Relaxed surfaces of NiGe (P213)

Miller indices refer to the conventional cell with roughly a = 4.7 Å. A slab's termination, or an adsorbate's site, needn't be the most stable one. Unless it was free, the lattice is the bulk crystal's, which may come from another functional.

A (100) slab (12 Ge and 12 Ni atoms), relaxed in r2SCAN:
24
Lattice="4.6716 0 0 0 4.6716 0 0 0 26.6715" pbc="T T F"
Ge 1.822 2.044 6.984
Ni 4.067 2.889 7.333
Ge 4.052 0.532 7.418
Ni 1.704 4.234 8.101
Ni 2.806 1.782 9.385
Ge 0.445 2.642 9.392
Ge 2.84 4.213 10.158
Ni 0.542 0.445 10.443
Ni 4.161 2.811 11.635
Ge 1.92 1.899 11.727
Ge 4.235 0.382 12.614
Ni 1.827 4.149 12.715
Ni 2.845 1.813 13.957
Ge 0.437 2.718 14.057
Ge 2.752 4.235 14.945
Ni 0.511 0.475 15.037
Ni 4.129 2.781 16.228
Ge 1.832 1.877 16.514
Ge 4.227 0.306 17.28
Ni 1.866 4.118 17.287
Ni 2.968 1.898 18.57
Ni 0.604 0.553 19.338
Ge 0.619 2.867 19.254
Ge 2.85 4.38 19.688

A (110) slab (16 Ge and 16 Ni atoms), relaxed in r2SCAN:
32
Lattice="4.6716 0 0 0 6.6067 0 0 0 26.7589" pbc="T T F"
Ge 1.487 1.026 6.947
Ge 2.996 3.004 7.447
Ni 3.864 0.791 7.789
Ni 0.616 3.144 8.426
Ge 0.492 5.528 8.444
Ni 2.835 4.971 8.698
Ni 1.801 0.848 9.419
Ge 4.248 1.564 9.921
Ge 1.955 3.278 10.295
Ni 4.199 3.946 10.91
Ge 2.822 5.936 10.883
Ni 0.596 0.026 11.711
Ni 2.859 1.621 11.884
Ge 0.449 2.271 12.548
Ni 1.859 4.219 12.549
Ge 4.291 4.967 13.112
Ge 1.955 6.595 13.647
Ni 4.195 0.736 14.21
Ge 2.785 2.684 14.211
Ni 0.523 3.334 14.875
Ni 2.932 4.929 15.048
Ni 1.863 1.009 15.849
Ge 0.486 5.626 15.876
Ge 4.291 1.677 16.464
Ge 1.912 3.391 16.838
Ni 4.137 4.107 17.339
Ni 0.5 6.591 18.061
Ni 2.951 1.811 18.333
Ge 2.827 6.034 18.315
Ni 1.528 4.164 18.97
Ge 0.66 1.951 19.312
Ge 3.823 3.929 19.811

A (210) slab (20 Ge and 20 Ni atoms), relaxed in r2SCAN:
40
Lattice="4.6716 0 0 0 10.4461 0 0 0 24.811" pbc="T T F"
Ge 2.818 1.24 7.251
Ge 1.807 5.085 7.556
Ni 0.499 1.505 8.254
Ni 1.871 9.692 8.38
Ge 2.487 7.461 8.516
Ni 3.985 5.608 8.556
Ge 4.209 9.728 8.552
Ni 2.795 3.17 8.705
Ge 0.408 3.617 9.258
Ge 2.084 1.107 9.877
Ni 0.623 8.048 9.975
Ni 1.77 5.472 10.139
Ni 4.203 1.81 10.724
Ge 4.212 6.081 10.812
Ni 2.952 9.562 10.825
Ge 2.738 3.575 11.212
Ge 0.494 9.984 11.464
Ge 2.026 7.465 11.714
Ni 0.522 3.99 12.088
Ni 1.876 1.391 12.236
Ni 4.212 8.011 12.575
Ni 2.857 5.411 12.723
Ge 4.361 1.936 13.097
Ge 2.83 9.863 13.347
Ge 0.403 5.827 13.599
Ge 1.876 3.321 13.999
Ni 0.616 10.286 13.986
Ni 1.867 7.592 14.087
Ni 4.106 3.929 14.672
Ni 2.959 1.353 14.836
Ge 4.42 8.295 14.934
Ge 2.744 5.784 15.553
Ni 0.459 6.232 16.106
Ge 0.151 1.94 16.295
Ni 1.649 3.793 16.255
Ge 1.873 10.12 16.259
Ni 4.206 10.156 16.431
Ni 2.834 7.896 16.557
Ge 4.143 4.316 17.255
Ge 0.482 8.162 17.56
